Relaxed structures from a DFT study of these cases:
- bulk tetragonal (P4mm) BaTiO3; stress-free
- bulk fcc Pt; stress-free
- a shorted capacitor of tetragonal (P4mm) BaTiO3 (001) between Pt(001) electrodes; 13 cation planes thick, ending in BaO, fcc Pt strained to fit the film, abrupt single-domain model

They can include metastable forms, forms that only their symmetry keeps from distorting, and reference structures, such as a clean host or a free molecule. Many lattices were held, and may come from another functional. Learned potentials proposed many of the starting structures, and made any amorphous part.

A periodic stack of film and electrode (7 Ba, 19 O, 10 Pt and 6 Ti atoms), relaxed in r2SCAN+rVV10 with its third lattice vector free:
42
Lattice="3.9652 0 0 0 3.9652 0 0 0 38.0062" pbc="T T T"
Ba 0 0 0.054
O 1.983 0 1.93
O 0 1.983 1.93
Ti 1.983 1.983 2.063
O 1.983 1.983 3.884
Ba 0 0 4.049
O 1.983 0 5.992
O 0 1.983 5.992
Ti 1.983 1.983 6.154
O 1.983 1.983 7.973
Ba 0 0 8.129
O 1.983 0 10.077
O 0 1.983 10.077
Ti 1.983 1.983 10.24
O 1.983 1.983 12.059
Ba 0 0 12.212
O 1.983 0 14.157
O 0 1.983 14.157
Ti 1.983 1.983 14.319
O 1.983 1.983 16.139
Ba 0 0 16.295
O 1.983 0 18.244
O 0 1.983 18.244
Ti 1.983 1.983 18.405
O 1.983 1.983 20.222
Ba 0 0 20.385
O 1.983 0 22.355
O 0 1.983 22.355
Ti 1.983 1.983 22.507
O 1.983 1.983 24.296
Ba 0 0 24.483
Pt 0 0 27.628
Pt 1.983 1.983 27.593
Pt 1.983 0 29.523
Pt 0 1.983 29.523
Pt 1.983 1.983 31.442
Pt 0 0 31.477
Pt 1.983 0 33.399
Pt 0 1.983 33.399
Pt 0 0 35.165
Pt 1.983 1.983 35.614
O 1.983 1.983 37.702
